Relaxed structures from a DFT study of these cases:
- butyltrihydroxysilane adsorbed on amorphous SiO2 with 4.1 OH per nm²
- the reaction Si(nBu)(OH)3 → C4H11O3Si* + H* (by O-H scission, opening one of the surface's Si-O bonds; Si(nBu)(OH)3 = butyltrihydroxysilane) on amorphous SiO2 with 4.1 OH per nm²
- the reaction O-H* + Si(nBu)(OH)3 → O-Si(nBu)(OH)2* + H2O (Si(nBu)(OH)3 = butyltrihydroxysilane) on amorphous SiO2 with 4.1 OH per nm²
- the reaction OH* + Si(nBu)(OH)3 → C4H11O3Si* + H2O (Si(nBu)(OH)3 = butyltrihydroxysilane) on amorphous SiO2 with 4.1 OH per nm²

They can include metastable forms and reference structures, such as a clean host or a free molecule. Learned potentials proposed many of the starting structures, and made any amorphous part.

A slab (C4H24O63Si30), relaxed in r2SCAN+rVV10 with the first 34 atoms held:
121
Lattice="12.0481 0 0 -0.1842 12.0409 0 0 0 32.5" pbc="T T F"
H 6.495 8.504 6
H 1.397 2.37 6.221
H 5.891 4.253 6.189
H 11.44 11.547 6.236
O 0.269 11.59 6.618
O 0.771 2.226 6.933
O 8.161 3.645 7.092
H 10.634 4.226 7.212
Si 6.606 3.958 7.436
Si 6.571 8.685 7.449
Si 0.771 0.764 7.654
O 7.192 10.182 7.744
H 2.94 4.14 7.884
Si 9.444 3.98 8.027
O 5.941 2.668 8.148
O 7.549 7.546 8.092
O 5.076 8.57 8.086
O 2.237 0.405 8.21
O 6.488 5.182 8.481
O 9.145 0.083 8.704
O 11.695 0.874 8.784
O 9.067 5.368 8.81
O 3.884 10.753 8.875
O 9.703 2.679 8.951
Si 7.654 6.183 8.968
Si 7.948 10.878 9
Si 3.326 0.06 9.346
Si 10.2 1.178 9.301
Si 4.285 9.267 9.312
O 8.806 9.659 9.647
O 2.968 8.441 9.835
O 6.863 11.426 10.101
O 5.329 9.28 10.562
O 2.308 11.819 10.685
Si 3.015 4.294 9.331
O 3.015 5.891 9.454
O 4.471 1.164 9.661
Si 5.367 2.514 9.669
O 4.385 3.746 9.989
O 1.808 3.592 10.159
O 7.332 6.415 10.538
Si 2.855 7.017 10.57
O 6.536 2.621 10.802
O 10.364 1.101 10.902
Si 9.201 9.476 11.213
O 1.416 6.774 11.282
O 10.687 10.011 11.483
O 11.743 3.282 11.578
O 4.142 7.022 11.572
Si 1.313 3.315 11.68
O 9.016 7.962 11.709
Si 7.111 11.493 11.706
O 9.05 3.183 11.772
Si 10.46 2.366 11.919
Si 4.977 8.389 11.907
O 7.974 0.864 12.033
Si 7.616 2.437 12.002
Si 7.676 7.077 11.967
Si 2.023 0.284 12.144
O 8.179 10.359 12.102
O 1.961 1.917 12.226
O 0.354 11.774 12.405
O 6.422 7.988 12.485
O 1.737 4.572 12.649
O 5.871 11.337 12.734
Si 1.209 6.118 12.759
Si 11.427 10.566 12.806
O 3.997 9.242 12.862
O 7.974 6.053 13.173
O 2.812 11.629 13.238
O 10.712 1.815 13.408
O 11.763 6.109 13.39
O 0.205 9.294 13.361
O 7.128 2.768 13.507
O 1.994 7.201 13.7
Si 3.387 10.279 13.936
O 10.355 11.212 13.865
Si 1.178 8.46 14.363
Si 5.95 11.304 14.386
Si 10.275 0.677 14.468
H 8.02 10.456 14.549
H 3.302 3.459 14.646
H 4.246 5.977 14.691
Si 8.3 6.476 14.725
O 9.764 7.194 14.741
O 8.735 0.964 14.825
Si 7.373 1.882 14.872
Si 11.243 6.58 14.883
O 2.264 9.547 14.856
O 7.128 10.292 14.878
O 4.565 10.704 14.944
O 6.212 0.759 14.955
H 7.119 8.379 15.125
O 7.19 7.44 15.358
O 0.199 7.751 15.442
O 8.403 5.127 15.632
C 3.355 3.479 15.74
H 0.023 0.535 15.81
O 11.144 0.843 15.828
O 1.821 0.917 15.843
C 4.307 5.873 15.781
O 11.13 5.332 15.899
H 11.877 2.488 16.048
H 4.331 3.067 16.02
H 11.8 4.613 15.984
H 9.313 4.981 15.955
H 2.246 5.329 15.977
H 5.292 5.447 15.999
H 4.835 7.973 16.023
H 2.504 0.279 16.07
O 0.553 3.138 16.13
H 7.573 3.737 16.051
O 7.28 2.808 16.165
C 3.224 4.918 16.264
H 3.145 7.601 16.378
Si 2.017 2.452 16.465
C 4.168 7.23 16.456
H 3.228 4.906 17.359
H 4.403 7.157 17.521
O 2.317 2.362 18.065
H 1.65 2.008 18.655

A slab (C4H24O63Si30), relaxed in r2SCAN+rVV10 with the first 34 atoms held:
121
Lattice="12.0481 0 0 -0.1842 12.0409 0 0 0 32.5" pbc="T T F"
H 6.495 8.504 6
H 1.397 2.37 6.221
H 5.891 4.253 6.189
H 11.44 11.547 6.236
O 0.269 11.59 6.618
O 0.771 2.226 6.933
O 8.161 3.645 7.092
H 10.634 4.226 7.212
Si 6.606 3.958 7.436
Si 6.571 8.685 7.449
Si 0.771 0.764 7.654
O 7.192 10.182 7.744
H 2.94 4.14 7.884
Si 9.444 3.98 8.027
O 5.941 2.668 8.148
O 7.549 7.546 8.092
O 5.076 8.57 8.086
O 2.237 0.405 8.21
O 6.488 5.182 8.481
O 9.145 0.083 8.704
O 11.695 0.874 8.784
O 9.067 5.368 8.81
O 3.884 10.753 8.875
O 9.703 2.679 8.951
Si 7.654 6.183 8.968
Si 7.948 10.878 9
Si 3.326 0.06 9.346
Si 10.2 1.178 9.301
Si 4.285 9.267 9.312
O 8.806 9.659 9.647
O 2.968 8.441 9.835
O 6.863 11.426 10.101
O 5.329 9.28 10.562
O 2.308 11.819 10.685
Si 3.023 4.291 9.33
O 2.993 5.885 9.47
O 4.464 1.169 9.661
Si 5.368 2.514 9.669
O 4.397 3.755 9.986
O 1.829 3.557 10.151
O 7.318 6.421 10.533
Si 2.848 7.022 10.577
O 6.53 2.603 10.807
O 10.346 1.092 10.901
Si 9.194 9.469 11.218
O 1.407 6.796 11.291
O 11.727 3.276 11.512
O 10.669 10.009 11.525
O 4.137 7.025 11.573
Si 1.29 3.313 11.657
O 9.002 7.954 11.713
Si 7.106 11.485 11.705
O 9.035 3.18 11.752
Si 10.447 2.371 11.9
Si 4.965 8.397 11.911
Si 7.61 2.428 12.008
Si 7.658 7.073 11.967
Si 2.002 0.268 12.141
O 7.962 0.852 12.063
O 8.167 10.349 12.103
O 1.935 1.916 12.259
O 0.324 11.792 12.383
O 6.408 7.987 12.496
O 1.681 4.571 12.635
O 5.856 11.301 12.713
Si 1.168 6.126 12.755
O 3.963 9.248 12.848
Si 11.391 10.604 12.844
O 7.947 6.024 13.153
O 11.706 6.157 13.347
O 2.762 11.617 13.265
O 10.728 1.863 13.392
O 0.197 9.348 13.405
O 7.135 2.77 13.514
O 1.953 7.182 13.73
O 10.33 11.286 13.888
Si 3.369 10.269 13.955
H 1.899 2.148 14.284
Si 1.15 8.466 14.381
Si 5.965 11.251 14.363
Si 10.332 0.769 14.518
H 8.027 10.374 14.505
Si 8.258 6.376 14.723
O 9.697 7.145 14.765
O 6.26 0.705 14.919
O 8.792 1.076 14.915
Si 7.367 1.877 14.876
Si 11.199 6.585 14.86
O 2.281 9.498 14.887
O 7.138 10.236 14.852
O 4.577 10.672 14.929
O 1.756 2.061 15.236
H 7.008 8.202 15.175
O 7.106 7.266 15.398
O 0.146 7.755 15.438
H 0.131 1.297 15.647
O 8.414 4.99 15.566
O 4.063 3.456 15.675
O 11.281 0.947 15.8
O 11.172 5.298 15.843
H 9.322 4.832 15.882
H 4.855 3.024 16.019
O 1.762 4.589 15.987
H 0.002 4.899 16.017
H 2.332 5.362 15.953
H 7.43 3.697 16.097
O 7.047 2.797 16.154
Si 2.558 3.14 16.193
H 4.237 0.797 16.678
H 1.975 0.423 17.575
H 3.594 10.567 17.625
C 4.102 0.664 17.758
H 5.284 11.015 17.836
C 2.354 2.525 17.922
C 2.677 1.041 18.145
C 4.263 11.269 18.126
H 4.806 1.35 18.243
H 1.318 2.733 18.214
H 2.976 3.148 18.578
H 2.514 0.793 19.199
H 4.172 11.111 19.203

A slab (C4H24O63Si30), relaxed in r2SCAN+rVV10 with the first 34 atoms held:
121
Lattice="12.0481 0 0 -0.1842 12.0409 0 0 0 32.5" pbc="T T F"
H 6.495 8.504 6
H 1.397 2.37 6.221
H 5.891 4.253 6.189
H 11.44 11.547 6.236
O 0.269 11.59 6.618
O 0.771 2.226 6.933
O 8.161 3.645 7.092
H 10.634 4.226 7.212
Si 6.606 3.958 7.436
Si 6.571 8.685 7.449
Si 0.771 0.764 7.654
O 7.192 10.182 7.744
H 2.94 4.14 7.884
Si 9.444 3.98 8.027
O 5.941 2.668 8.148
O 7.549 7.546 8.092
O 5.076 8.57 8.086
O 2.237 0.405 8.21
O 6.488 5.182 8.481
O 9.145 0.083 8.704
O 11.695 0.874 8.784
O 9.067 5.368 8.81
O 3.884 10.753 8.875
O 9.703 2.679 8.951
Si 7.654 6.183 8.968
Si 7.948 10.878 9
Si 3.326 0.06 9.346
Si 10.2 1.178 9.301
Si 4.285 9.267 9.312
O 8.806 9.659 9.647
O 2.968 8.441 9.835
O 6.863 11.426 10.101
O 5.329 9.28 10.562
O 2.308 11.819 10.685
Si 3.014 4.29 9.329
O 3.018 5.888 9.448
O 4.471 1.163 9.66
Si 5.366 2.513 9.666
O 4.382 3.742 9.992
O 1.802 3.591 10.153
O 7.326 6.414 10.541
Si 2.851 7.015 10.56
O 6.542 2.624 10.787
O 10.358 1.099 10.902
Si 9.203 9.477 11.213
O 1.407 6.77 11.264
O 10.69 10.002 11.492
O 11.74 3.282 11.582
O 4.134 7.022 11.569
Si 1.309 3.313 11.674
O 9.011 7.958 11.707
Si 7.107 11.48 11.717
O 9.049 3.176 11.779
Si 10.459 2.359 11.926
Si 4.965 8.393 11.902
Si 7.608 2.439 11.998
Si 7.669 7.085 11.964
Si 2.016 0.284 12.141
O 7.948 0.863 12.053
O 8.179 10.352 12.091
O 1.958 1.917 12.223
O 0.354 11.768 12.397
O 6.402 7.973 12.496
O 1.75 4.572 12.636
Si 1.216 6.117 12.742
Si 11.411 10.577 12.819
O 5.876 11.29 12.752
O 3.985 9.241 12.859
O 7.97 6.063 13.183
O 2.809 11.638 13.239
O 10.722 1.808 13.41
O 11.779 6.092 13.391
O 0.189 9.304 13.388
O 7.09 2.81 13.484
O 1.998 7.211 13.674
Si 3.391 10.293 13.932
O 10.352 11.235 13.868
H 4.142 5.678 14.217
Si 1.184 8.466 14.355
Si 5.973 11.306 14.412
Si 10.234 0.685 14.475
H 3.282 3.235 14.469
Si 8.36 6.488 14.709
O 9.815 7.188 14.748
O 8.726 1.088 14.838
O 6.184 0.787 14.919
Si 7.326 1.925 14.854
Si 11.288 6.557 14.891
O 2.277 9.542 14.856
O 4.565 10.703 14.945
H 7.305 9.53 14.961
O 7.23 10.496 14.984
H 4.735 7.825 15.18
H 5.407 5.216 15.341
C 4.401 5.651 15.28
O 7.362 7.63 15.289
H 6.432 7.414 15.423
O 0.243 7.725 15.451
C 3.409 3.292 15.555
O 8.407 5.158 15.647
O 11.099 0.856 15.844
H 4.366 2.813 15.791
H 11.989 0.461 15.861
O 1.794 0.82 15.912
H 11.908 2.442 15.907
H 11.817 4.563 15.937
H 2.42 5.193 15.908
O 11.166 5.305 15.902
C 4.368 7.058 15.871
O 0.589 3.093 15.976
C 3.421 4.752 16.022
H 9.309 4.983 15.979
H 2.49 0.194 16.13
O 7.153 2.863 16.139
H 7.511 3.767 16.05
H 3.344 7.353 16.104
Si 2.031 2.398 16.378
H 4.927 7.121 16.81
H 3.639 4.786 17.094
O 2.325 2.485 17.98
H 1.648 2.198 18.596

A slab (C4H24O63Si30), relaxed in r2SCAN+rVV10 with the first 34 atoms held:
121
Lattice="12.0481 0 0 -0.1842 12.0409 0 0 0 32.5" pbc="T T F"
H 6.495 8.504 6
H 1.397 2.37 6.221
H 5.891 4.253 6.189
H 11.44 11.547 6.236
O 0.269 11.59 6.618
O 0.771 2.226 6.933
O 8.161 3.645 7.092
H 10.634 4.226 7.212
Si 6.606 3.958 7.436
Si 6.571 8.685 7.449
Si 0.771 0.764 7.654
O 7.192 10.182 7.744
H 2.94 4.14 7.884
Si 9.444 3.98 8.027
O 5.941 2.668 8.148
O 7.549 7.546 8.092
O 5.076 8.57 8.086
O 2.237 0.405 8.21
O 6.488 5.182 8.481
O 9.145 0.083 8.704
O 11.695 0.874 8.784
O 9.067 5.368 8.81
O 3.884 10.753 8.875
O 9.703 2.679 8.951
Si 7.654 6.183 8.968
Si 7.948 10.878 9
Si 3.326 0.06 9.346
Si 10.2 1.178 9.301
Si 4.285 9.267 9.312
O 8.806 9.659 9.647
O 2.968 8.441 9.835
O 6.863 11.426 10.101
O 5.329 9.28 10.562
O 2.308 11.819 10.685
Si 3.005 4.291 9.33
O 2.994 5.888 9.454
O 4.468 1.17 9.662
Si 5.363 2.521 9.674
O 4.385 3.76 9.981
O 1.806 3.591 10.167
O 7.332 6.433 10.532
Si 2.837 7.022 10.56
O 6.511 2.633 10.836
O 10.3 1.058 10.902
Si 9.209 9.473 11.209
O 1.405 6.794 11.276
O 11.705 3.204 11.504
O 4.156 7.02 11.534
O 10.693 10.015 11.459
Si 1.266 3.293 11.669
O 9.022 7.965 11.721
Si 7.096 11.467 11.706
O 9.025 3.149 11.811
Si 10.431 2.316 11.924
Si 4.972 8.401 11.916
Si 7.584 2.425 12.038
Si 7.687 7.073 11.973
Si 2.024 0.285 12.143
O 7.904 0.85 12.081
O 8.2 10.368 12.104
O 1.959 1.919 12.231
H 4.53 5.43 12.385
O 0.337 11.81 12.358
O 6.422 7.983 12.485
O 1.549 4.564 12.655
Si 1.086 6.122 12.724
O 5.858 11.244 12.721
O 3.92 9.252 12.791
Si 11.452 10.574 12.768
O 4.41 4.825 13.13
O 7.965 5.986 13.115
O 11.597 6.23 13.247
O 0.289 9.317 13.256
O 2.765 11.61 13.274
O 10.727 1.779 13.407
O 7.131 2.741 13.581
O 1.886 7.119 13.741
Si 3.357 10.239 13.943
O 10.416 11.183 13.877
Si 1.136 8.45 14.336
H 6.598 4.257 14.369
H 8.005 10.329 14.37
Si 5.962 11.202 14.373
Si 10.324 0.647 14.491
H 3.216 2.849 14.607
Si 4.738 5.443 14.599
O 4.661 7.061 14.703
O 8.765 0.882 14.809
O 6.376 5.085 14.845
Si 8.112 6.156 14.761
Si 11.113 6.636 14.768
O 9.573 7.031 14.772
O 6.224 0.664 14.935
Si 7.403 1.762 14.911
O 2.256 9.478 14.871
O 7.176 10.236 14.855
O 4.577 10.603 14.925
H 5.515 7.417 15.028
H 2.012 0.704 15.427
O 0.019 7.842 15.351
O 7.192 7.314 15.488
H 7.575 8.198 15.528
C 3.507 3.074 15.639
O 8.646 4.822 15.577
H 2.666 5.067 15.718
O 11.347 5.313 15.719
H 4.475 2.588 15.803
C 3.651 4.588 15.818
H 9.591 4.83 15.806
H 0.024 0.687 15.919
O 11.128 0.853 15.871
O 7.298 2.648 16.232
H 7.759 3.514 16.191
C 2.354 0.959 16.437
H 1.511 2.945 16.429
H 11.896 5.414 16.498
H 3.317 0.46 16.566
C 2.485 2.468 16.596
H 3.998 4.824 16.83
H 1.668 0.528 17.171
H 2.773 2.703 17.626

A slab (C4H24O63Si30), relaxed in r2SCAN+rVV10 with the first 34 atoms held:
121
Lattice="12.0481 0 0 -0.1842 12.0409 0 0 0 32.5" pbc="T T F"
H 6.495 8.504 6
H 1.397 2.37 6.221
H 5.891 4.253 6.189
H 11.44 11.547 6.236
O 0.269 11.59 6.618
O 0.771 2.226 6.933
O 8.161 3.645 7.092
H 10.634 4.226 7.212
Si 6.606 3.958 7.436
Si 6.571 8.685 7.449
Si 0.771 0.764 7.654
O 7.192 10.182 7.744
H 2.94 4.14 7.884
Si 9.444 3.98 8.027
O 5.941 2.668 8.148
O 7.549 7.546 8.092
O 5.076 8.57 8.086
O 2.237 0.405 8.21
O 6.488 5.182 8.481
O 9.145 0.083 8.704
O 11.695 0.874 8.784
O 9.067 5.368 8.81
O 3.884 10.753 8.875
O 9.703 2.679 8.951
Si 7.654 6.183 8.968
Si 7.948 10.878 9
Si 3.326 0.06 9.346
Si 10.2 1.178 9.301
Si 4.285 9.267 9.312
O 8.806 9.659 9.647
O 2.968 8.441 9.835
O 6.863 11.426 10.101
O 5.329 9.28 10.562
O 2.308 11.819 10.685
Si 3.027 4.299 9.328
O 3.041 5.896 9.443
O 4.471 1.163 9.66
Si 5.371 2.51 9.671
O 4.389 3.742 9.992
O 1.813 3.615 10.165
O 7.315 6.42 10.534
Si 2.865 7.015 10.564
O 6.533 2.613 10.811
O 10.349 1.092 10.902
Si 9.199 9.466 11.212
O 1.423 6.752 11.262
O 11.726 3.268 11.544
O 10.687 9.988 11.487
O 4.141 7.025 11.575
Si 1.29 3.31 11.666
O 9.002 7.952 11.709
Si 7.112 11.485 11.705
O 9.043 3.174 11.781
Si 10.45 2.353 11.924
Si 4.963 8.401 11.91
O 7.968 0.855 12.048
Si 7.611 2.428 12.016
Si 7.654 7.08 11.964
Si 2.005 0.28 12.141
O 8.179 10.352 12.099
O 1.951 1.921 12.229
O 0.326 11.794 12.363
O 6.409 8 12.492
O 1.673 4.559 12.676
Si 1.168 6.127 12.74
O 5.867 11.316 12.724
O 3.959 9.256 12.838
Si 11.418 10.581 12.801
O 7.93 6.04 13.162
O 11.696 6.178 13.307
O 0.24 9.333 13.35
O 2.758 11.624 13.272
O 10.73 1.826 13.414
O 7.125 2.756 13.523
O 1.958 7.179 13.704
O 10.338 11.223 13.844
Si 3.369 10.273 13.95
Si 1.163 8.46 14.361
Si 5.964 11.268 14.374
Si 10.323 0.683 14.493
H 8.034 10.408 14.546
H 1.799 3.673 14.747
Si 8.235 6.442 14.723
O 9.681 7.205 14.734
Si 11.174 6.616 14.81
O 8.776 0.991 14.852
Si 7.388 1.86 14.883
O 2.286 9.493 14.882
O 7.136 10.249 14.862
O 4.579 10.67 14.924
O 6.246 0.718 14.952
H 7.007 8.29 15.15
O 7.088 7.352 15.376
O 0.131 7.766 15.402
O 1.405 3.93 15.586
O 8.385 5.087 15.612
H 11.888 4.709 15.707
O 11.297 0.691 15.764
H 9.314 4.905 15.85
O 11.11 5.302 15.759
H 2.173 0.913 15.967
H 7.542 3.705 16.071
O 7.247 2.778 16.181
H 3.633 1.816 16.339
H 11.366 1.423 16.4
C 2.644 1.546 16.73
Si 1.621 3.057 16.974
H 3.035 10.901 17.145
O 0.094 2.65 17.453
H 4.458 11.846 17.52
C 3.474 11.557 17.902
C 2.794 0.762 18.044
H 2.929 4.571 18.034
O 2.133 4.053 18.158
H 11.815 3.044 18.264
H 1.802 0.473 18.41
H 3.226 1.414 18.813
H 4.253 9.916 19.09
C 3.624 10.799 19.213
H 2.653 10.468 19.59
H 4.08 11.428 19.982

A slab (C4H24O63Si30), relaxed in r2SCAN+rVV10 with the first 34 atoms held:
121
Lattice="12.0481 0 0 -0.1842 12.0409 0 0 0 32.5" pbc="T T F"
H 6.495 8.504 6
H 1.397 2.37 6.221
H 5.891 4.253 6.189
H 11.44 11.547 6.236
O 0.269 11.59 6.618
O 0.771 2.226 6.933
O 8.161 3.645 7.092
H 10.634 4.226 7.212
Si 6.606 3.958 7.436
Si 6.571 8.685 7.449
Si 0.771 0.764 7.654
O 7.192 10.182 7.744
H 2.94 4.14 7.884
Si 9.444 3.98 8.027
O 5.941 2.668 8.148
O 7.549 7.546 8.092
O 5.076 8.57 8.086
O 2.237 0.405 8.21
O 6.488 5.182 8.481
O 9.145 0.083 8.704
O 11.695 0.874 8.784
O 9.067 5.368 8.81
O 3.884 10.753 8.875
O 9.703 2.679 8.951
Si 7.654 6.183 8.968
Si 7.948 10.878 9
Si 3.326 0.06 9.346
Si 10.2 1.178 9.301
Si 4.285 9.267 9.312
O 8.806 9.659 9.647
O 2.968 8.441 9.835
O 6.863 11.426 10.101
O 5.329 9.28 10.562
O 2.308 11.819 10.685
Si 3.013 4.303 9.327
O 3.02 5.9 9.45
O 4.475 1.162 9.658
Si 5.361 2.516 9.668
O 4.379 3.746 9.986
O 1.794 3.625 10.15
O 7.327 6.427 10.534
Si 2.858 7.019 10.571
O 6.529 2.624 10.804
O 10.35 1.098 10.905
Si 9.204 9.478 11.214
O 1.416 6.787 11.283
O 10.68 10.028 11.496
O 11.728 3.291 11.554
O 4.146 7.022 11.57
Si 1.301 3.32 11.665
O 9.011 7.966 11.722
Si 7.105 11.486 11.701
O 9.043 3.179 11.775
Si 10.458 2.371 11.912
Si 4.968 8.395 11.912
Si 7.608 2.439 12.001
Si 7.666 7.082 11.963
Si 2.029 0.291 12.148
O 7.948 0.861 12.053
O 8.185 10.364 12.107
O 1.94 1.918 12.172
O 0.356 11.788 12.405
O 6.418 7.993 12.495
O 1.688 4.577 12.652
O 5.861 11.286 12.713
Si 1.18 6.125 12.751
Si 11.43 10.589 12.814
O 3.98 9.225 12.874
O 7.951 6.025 13.147
O 2.832 11.612 13.213
O 0.204 9.307 13.35
O 10.725 1.841 13.412
O 11.717 6.145 13.362
O 7.133 2.774 13.515
O 1.957 7.183 13.726
O 10.365 11.238 13.888
Si 3.374 10.277 13.952
H 4.656 1.899 14.163
O 3.981 2.569 14.305
Si 1.161 8.47 14.361
H 7.991 10.316 14.377
Si 5.957 11.237 14.361
Si 10.29 0.712 14.468
Si 8.252 6.374 14.716
O 8.744 0.976 14.838
O 9.693 7.14 14.766
O 6.219 0.716 14.883
Si 7.366 1.856 14.855
Si 11.204 6.608 14.853
O 2.259 9.528 14.867
O 7.153 10.251 14.852
O 4.58 10.66 14.943
H 3.817 5.324 15.213
H 6.979 8.191 15.168
O 1.899 1.243 15.317
H 1.638 4.297 15.323
O 7.107 7.262 15.401
O 0.129 7.792 15.421
H 0.994 1.325 15.642
Si 3.063 2.338 15.641
O 8.403 4.989 15.564
O 11.212 0.959 15.792
H 4.275 7.685 15.814
H 9.304 4.847 15.899
O 11.161 5.339 15.877
H 7.472 3.659 16.099
C 2.364 4.002 16.093
H -0.063 4.905 16.126
O 7.165 2.733 16.18
C 3.457 5.073 16.216
H 2.061 6.679 16.495
H 11.038 0.421 16.568
H 4.324 4.66 16.748
O 3.974 1.741 16.863
H 4.896 2.014 16.89
C 3.006 6.34 16.931
C 4.041 7.453 16.856
H 1.827 3.896 17.047
H 4.977 7.154 17.333
H 3.691 8.37 17.332
H 2.781 6.104 17.978

A slab (C4H24O63Si30), relaxed in r2SCAN+rVV10 with the first 34 atoms held:
121
Lattice="12.0481 0 0 -0.1842 12.0409 0 0 0 32.5" pbc="T T F"
H 6.495 8.504 6
H 1.397 2.37 6.221
H 5.891 4.253 6.189
H 11.44 11.547 6.236
O 0.269 11.59 6.618
O 0.771 2.226 6.933
O 8.161 3.645 7.092
H 10.634 4.226 7.212
Si 6.606 3.958 7.436
Si 6.571 8.685 7.449
Si 0.771 0.764 7.654
O 7.192 10.182 7.744
H 2.94 4.14 7.884
Si 9.444 3.98 8.027
O 5.941 2.668 8.148
O 7.549 7.546 8.092
O 5.076 8.57 8.086
O 2.237 0.405 8.21
O 6.488 5.182 8.481
O 9.145 0.083 8.704
O 11.695 0.874 8.784
O 9.067 5.368 8.81
O 3.884 10.753 8.875
O 9.703 2.679 8.951
Si 7.654 6.183 8.968
Si 7.948 10.878 9
Si 3.326 0.06 9.346
Si 10.2 1.178 9.301
Si 4.285 9.267 9.312
O 8.806 9.659 9.647
O 2.968 8.441 9.835
O 6.863 11.426 10.101
O 5.329 9.28 10.562
O 2.308 11.819 10.685
Si 2.967 4.256 9.31
O 4.452 1.174 9.646
Si 5.322 2.53 9.639
O 2.835 5.839 9.553
O 1.775 3.37 9.949
O 4.354 3.771 9.973
O 7.327 6.417 10.537
Si 2.96 7.018 10.612
O 6.508 2.626 10.721
O 10.312 1.142 10.919
Si 9.153 9.51 11.258
O 11.709 3.314 11.372
Si 1.272 3.174 11.476
O 4.322 7.008 11.482
O 8.969 3.272 11.624
O 1.696 6.85 11.625
O 9.016 7.971 11.69
Si 7.065 11.555 11.701
Si 10.395 2.502 11.83
O 10.57 10.052 11.797
Si 7.56 2.514 11.926
Si 5.038 8.409 11.926
Si 7.695 7.072 11.96
Si 1.931 0.223 12.123
O 7.907 0.935 12.08
O 1.884 1.841 12.139
O 8.061 10.359 12.092
H 1.195 8.236 12.203
O 1.875 4.354 12.387
O 0.22 11.864 12.425
O 6.475 8.004 12.525
O 0.954 9.018 12.73
O 5.788 11.422 12.685
Si 1.56 5.829 12.911
O 4.025 9.188 12.915
Si 11.098 10.951 13.042
O 8.029 6.03 13.144
O 2.743 11.599 13.209
O 10.613 2.247 13.405
O 6.984 2.987 13.353
O 0.047 5.944 13.453
O 9.855 11.795 13.691
Si 3.38 10.291 13.934
O 2.627 6.258 14.026
Si 0.813 9.134 14.331
Si 5.909 11.467 14.335
O 11.667 10.236 14.4
Si 10.078 1.178 14.49
H 8.043 10.784 14.479
O 9.978 7.074 14.568
Si 8.496 6.421 14.658
O 6.121 0.957 14.828
Si 7.121 2.222 14.787
O 4.375 4.471 14.825
Si 11.486 6.58 14.824
O 2.243 9.646 14.892
O 7.173 10.585 14.851
O 4.574 10.777 14.905
O 8.624 1.644 15
H 7.284 8.308 15.048
O 0.371 7.85 15.196
H 5.116 4.135 15.355
Si 3.327 5.584 15.352
O 7.458 7.419 15.381
O 8.59 5.066 15.567
O 11.089 1.107 15.749
H 4.564 7.62 15.691
H 11.519 0.263 15.91
O 6.668 3.241 15.959
H 7.301 3.984 16.042
H 9.46 4.921 15.973
O 11.432 5.495 16.024
H 2.213 3.845 16.198
O 2.091 4.798 16.157
H 0.257 5.128 16.263
C 4.041 6.937 16.373
H 3.225 7.522 16.811
H 5.838 5.911 16.989
C 5.015 6.464 17.456
H 6.034 8.345 17.567
H 4.517 5.763 18.137
C 5.609 7.614 18.262
H 7.511 6.68 18.695
H 4.806 8.127 18.802
C 6.682 7.146 19.234
H 7.086 7.974 19.817
H 6.284 6.408 19.934

A slab (C4H22O62Si30), relaxed in r2SCAN+rVV10 with the first 34 atoms held:
118
Lattice="12.0481 0 0 -0.1842 12.0409 0 0 0 32.5" pbc="T T F"
H 6.495 8.504 6
H 1.397 2.37 6.221
H 5.891 4.253 6.189
H 11.44 11.547 6.236
O 0.269 11.59 6.618
O 0.771 2.226 6.933
O 8.161 3.645 7.092
H 10.634 4.226 7.212
Si 6.606 3.958 7.436
Si 6.571 8.685 7.449
Si 0.771 0.764 7.654
O 7.192 10.182 7.744
H 2.94 4.14 7.884
Si 9.444 3.98 8.027
O 5.941 2.668 8.148
O 7.549 7.546 8.092
O 5.076 8.57 8.086
O 2.237 0.405 8.21
O 6.488 5.182 8.481
O 9.145 0.083 8.704
O 11.695 0.874 8.784
O 9.067 5.368 8.81
O 3.884 10.753 8.875
O 9.703 2.679 8.951
Si 7.654 6.183 8.968
Si 7.948 10.878 9
Si 3.326 0.06 9.346
Si 10.2 1.178 9.301
Si 4.285 9.267 9.312
O 8.806 9.659 9.647
O 2.968 8.441 9.835
O 6.863 11.426 10.101
O 5.329 9.28 10.562
O 2.308 11.819 10.685
Si 3.018 4.295 9.329
O 3.036 5.893 9.443
O 4.473 1.162 9.66
Si 5.367 2.513 9.67
O 4.383 3.742 9.99
O 1.806 3.61 10.162
O 7.327 6.414 10.541
Si 2.863 7.015 10.559
O 6.527 2.622 10.812
O 10.342 1.088 10.902
O 1.415 6.779 11.248
Si 9.194 9.469 11.215
O 11.724 3.261 11.545
O 10.683 9.99 11.489
O 4.138 7.025 11.574
Si 1.289 3.311 11.671
O 8.998 7.957 11.724
Si 7.106 11.488 11.704
O 9.04 3.179 11.769
Si 10.445 2.353 11.918
Si 4.96 8.4 11.909
O 7.957 0.86 12.042
Si 7.609 2.435 12.01
Si 7.653 7.079 11.973
Si 2.005 0.284 12.139
O 8.177 10.359 12.101
O 1.954 1.92 12.218
O 0.323 11.8 12.356
O 6.405 7.999 12.488
O 1.658 4.576 12.654
Si 1.156 6.13 12.711
O 5.858 11.318 12.722
O 3.961 9.252 12.846
Si 11.428 10.58 12.795
O 7.921 6.056 13.193
O 11.669 6.217 13.247
O 0.26 9.333 13.329
O 2.749 11.615 13.271
O 10.706 1.822 13.41
O 7.141 2.763 13.525
O 1.947 7.162 13.703
O 10.364 11.206 13.865
Si 3.364 10.27 13.954
Si 1.167 8.457 14.347
Si 5.946 11.286 14.373
Si 10.315 0.673 14.481
H 8.034 10.501 14.578
Si 8.202 6.495 14.747
O 8.751 0.921 14.814
Si 11.2 6.595 14.771
O 9.698 7.147 14.792
O 6.22 0.738 14.942
Si 7.399 1.842 14.867
O 2.288 9.48 14.886
O 7.138 10.29 14.866
O 4.57 10.674 14.933
H 7.088 8.457 15.096
O 7.127 7.518 15.345
O 0.121 7.77 15.386
O 8.198 5.156 15.666
O 11.35 5.254 15.651
O 11.255 0.747 15.781
H 4.027 7.072 15.818
H 7.489 3.709 15.996
H 11.378 1.595 16.237
O 7.34 2.757 16.176
H 1.929 5.777 16.228
H 8.818 5.116 16.418
C 4.221 7.053 16.893
H 0.925 2.924 17.026
O -0.021 3.091 17.074
Si 11.55 4.665 17.15
H 4.861 6.191 17.092
H 4.793 7.948 17.137
C 2.076 5.767 17.314
H 2.642 4.854 17.534
H 2.326 7.885 17.493
O 10.017 4.638 17.746
C 2.921 6.983 17.681
C 0.715 5.729 18.038
H 0.289 6.74 18.055
H 9.739 3.919 18.316
H 3.126 6.97 18.757
H 0.838 5.432 19.084
